Relaxed structures: GaAs0.8125Sb0.1875/GaAs0.1875Sb0.8125 on GaAs0.5Sb0.5(001)

Each layer is strained to the substrate's lattice, and an alloy is one quasirandom cell.

Bulk GaAs0.8125Sb0.1875, strained in its (001) plane (GaAs0.8125Sb0.1875), relaxed in r2SCAN+rVV10:
{"group": "Pmm2", "cell": {"a": 8.316, "b": 8.316, "c": 11.215}, "sites": [["As", "1a", 0, 0, 0.4374], ["As", "1a", 0, 0, 0.9376], ["As", "1b", 0, 0.5, 0.4377], ["As", "1b", 0, 0.5, 0.9372], ["As", "1c", 0.5, 0, 0.4375], ["As", "4i", 0.2444, 0.248, 0.685], ["As", "4i", 0.2444, 0.2484, 0.1899], ["Ga", "2e", 0.2366, 0, 0.8079], ["Ga", "2e", 0.2472, 0, 0.3147], ["Ga", "2f", 0.2371, 0.5, 0.3084], ["Ga", "2f", 0.2387, 0.5, 0.8061], ["Ga", "2g", 0, 0.2482, 0.0606], ["Ga", "2g", 0, 0.2493, 0.5583], ["Ga", "2h", 0.5, 0.2393, 0.5683], ["Ga", "2h", 0.5, 0.25, 0.0762], ["Sb", "1c", 0.5, 0, 0.9374], ["Sb", "1d", 0.5, 0.5, 0.4373], ["Sb", "1d", 0.5, 0.5, 0.9375]]}

Bulk GaAs0.1875Sb0.8125, strained in its (001) plane (GaAs0.1875Sb0.8125), relaxed in r2SCAN+rVV10:
{"group": "C2", "cell": {"a": 11.76, "b": 11.76, "c": 12.297, "beta": 90.0}, "sites": [["As", "2a", 0, 0.2448, 0], ["As", "4c", 0.0004, 0.0026, 0.7525], ["Ga", "4c", 0.115, 0.1248, 0.8754], ["Ga", "4c", 0.1192, 0.1195, 0.3679], ["Ga", "4c", 0.1194, 0.8811, 0.132], ["Ga", "4c", 0.1202, 0.8819, 0.6337], ["Ga", "4c", 0.1203, 0.3674, 0.1159], ["Ga", "4c", 0.1256, 0.6257, 0.8771], ["Ga", "4c", 0.126, 0.3742, 0.6227], ["Ga", "4c", 0.1269, 0.6253, 0.3753], ["Sb", "2a", 0, 0.7546, 0], ["Sb", "2b", 0, 0.2458, 0.5], ["Sb", "2b", 0, 0.7545, 0.5], ["Sb", "4c", 0.0005, 0.4976, 0.2479], ["Sb", "4c", 0.2455, 0.0003, 0.5], ["Sb", "4c", 0.2465, 0.9994, 0.0003], ["Sb", "4c", 0.2482, 0.2502, 0.7519], ["Sb", "4c", 0.2482, 0.2501, 0.2478]]}

A superlattice of the two layers (25 As, 48 Ga and 23 Sb atoms), relaxed in r2SCAN:
96
Lattice="8.3156 0 0 0 8.3156 0 0 0 35.2682" pbc="T T T"
Ga 8.314 0.113 0.711
Ga 0.025 4.042 0.688
Ga 4.165 0.007 0.825
Ga 4.135 4.151 0.796
As 2.049 0.038 2.133
As 6.272 0.037 2.137
As 2.047 4.119 2.138
As 6.268 4.12 2.097
Ga 1.972 6.238 3.444
Ga 6.346 6.229 3.435
Ga 2.081 2.077 3.561
Ga 6.237 2.086 3.55
As 8.314 2.082 4.908
Sb 4.161 6.235 4.897
As 8.315 6.234 4.899
As 4.161 2.081 4.953
Ga 8.315 0.005 6.266
Ga 0.001 4.152 6.27
Ga 4.161 0.077 6.394
Ga 4.159 4.081 6.397
As 2.03 0.014 7.702
As 6.288 0.013 7.701
As 2.03 4.144 7.702
As 6.288 4.144 7.701
Ga 1.969 2.081 9.087
Ga 6.348 2.079 9.083
Ga 1.983 6.234 9.065
Ga 6.334 6.236 9.061
Sb 4.162 2.082 10.545
As 8.313 2.081 10.545
Sb 4.161 6.233 10.54
As 8.313 6.232 10.535
Ga 0.001 0.008 11.917
Ga 8.308 4.147 11.934
Ga 4.167 4.16 12.112
Ga 4.158 8.312 12.097
As 2.03 0.006 13.372
As 6.286 0.006 13.373
As 2.031 4.149 13.373
As 6.286 4.151 13.417
Ga 1.979 6.233 14.715
Ga 6.34 6.26 14.749
Ga 2.045 2.08 14.759
Ga 6.268 2.053 14.79
As 4.14 2.055 16.13
As 0.015 2.065 16.177
Sb 4.145 6.245 16.203
As 0.018 6.256 16.187
Ga 8.309 4.155 17.512
Ga 0.079 0.012 17.585
Ga 4.167 4.018 17.604
Ga 4.059 0.124 17.668
Sb 6.257 0.045 19.113
As 2.04 0.055 19.101
Sb 2.048 4.124 19.107
Sb 6.27 4.106 19.158
Ga 2.079 6.342 20.51
Ga 1.971 1.996 20.649
Ga 6.228 6.26 20.636
Ga 6.363 2.043 20.781
Sb 0.036 6.263 22.143
As 0.049 2.03 22.212
Sb 4.128 2.043 22.171
Sb 4.114 6.28 22.158
Ga 0.024 4.069 23.605
Ga 0.086 0.063 23.715
Ga 4.144 4.161 23.68
Ga 4.057 0.004 23.795
As 2.056 0.013 25.224
Sb 6.247 0.013 25.232
Sb 2.065 4.148 25.227
Sb 6.257 4.147 25.227
Ga 2.075 1.982 26.705
Ga 2.066 6.337 26.688
Ga 6.235 2.065 26.823
Ga 6.25 6.255 26.804
Sb 0.038 2.041 28.338
Sb 4.115 2.04 28.335
Sb 0.04 6.281 28.336
Sb 4.119 6.277 28.336
Ga 0.03 4.163 29.844
Ga 4.126 4.147 29.862
Ga 0.091 0.002 29.975
Ga 4.061 0.015 29.99
Sb 6.249 4.138 31.403
As 2.063 0.024 31.46
Sb 6.247 0.013 31.46
Sb 2.066 4.151 31.454
Ga 2.074 6.34 32.9
Ga 2.002 1.996 32.975
Ga 6.332 2.086 33.044
Ga 6.235 6.221 32.972
As 0.024 2.064 34.469
Sb 4.15 2.065 34.503
Sb 0.016 6.248 34.504
Sb 4.138 6.252 34.51
